Monoclinic Cs2HgTe2 from first principles

This crystal was built from Cs2HgPo2 (C2/m; itself a constructed crystal) by replacing Po by Te.

Method
We optimised the atoms and lattice with plane-wave PBEsol in VASP, keeping the symmetry. We then ran the hybrid HSE06 (VASP), mTASK (VASP) and the hybrid MN12-SX (VASP) on the result.

Computing times, on virtual CPUs of a shared Intel Xeon server
Method | k-points | One run
PBEsol (VASP) | 5×5×5 | 2.6 min on 1 CPU
mTASK (VASP) | 5×5×5 | 5.9 min on 1 CPU
HSE06 (VASP) | 3×3×3 | 3.9 min on 6 CPUs
MN12-SX (VASP) | 3×3×3 | 4.9 min on 6 CPUs
One run is the wall time to compute the 5-atom cell from scratch, at fixed geometry with those k-points, plus any analysis of its bands, orbitals and charges, which differs between methods.

Spin-orbit coupling is left out of the properties listed below, though the crystal holds Hg and Te. mTASK is a more strongly nonlocal form of the meta-GGA TASK, made for the gaps of low-dimensional materials. MN12-SX is a screened hybrid meta-GGA of the Minnesota family, fitted to molecules and solids.

Structure
data_Cs2HgTe2
_symmetry_space_group_name_H-M 'C2/m'
_symmetry_Int_Tables_number 12
_cell_length_a 16.766
_cell_length_b 5.871
_cell_length_c 5.058
_cell_angle_alpha 90
_cell_angle_beta 97.67
_cell_angle_gamma 90
loop_
_atom_site_label
_atom_site_fract_x
_atom_site_fract_y
_atom_site_fract_z
Cs1 0.3405 0 0.5316
Hg1 0 0 0
Te1 0.8457 0 0.034

Properties
Property | Method and value
Band gap (eV) | PBEsol gives 1.44, HSE06 gives 2.25, mTASK gives 2.88, MN12-SX gives 1.68
Formation energy (eV/atom) | PBEsol gives −0.736
Volume per atom (Å³) | PBEsol gives 49.34
Harmonic-mean electron mass (m_e) | PBEsol gives 0.356
Harmonic-mean hole mass (m_e) | PBEsol gives 0.64, mTASK gives 0.79

In PBEsol the gap is indirect; the valence edge is mainly Te p; the conduction edge is mainly Te p and Te s. r2SCAN in the program VASP has no result, as it relaxes the parent to another structure. The machine-learned potential PET-MAD-S 1.6+D3(BJ) has no result, as it relaxes the parent to another structure.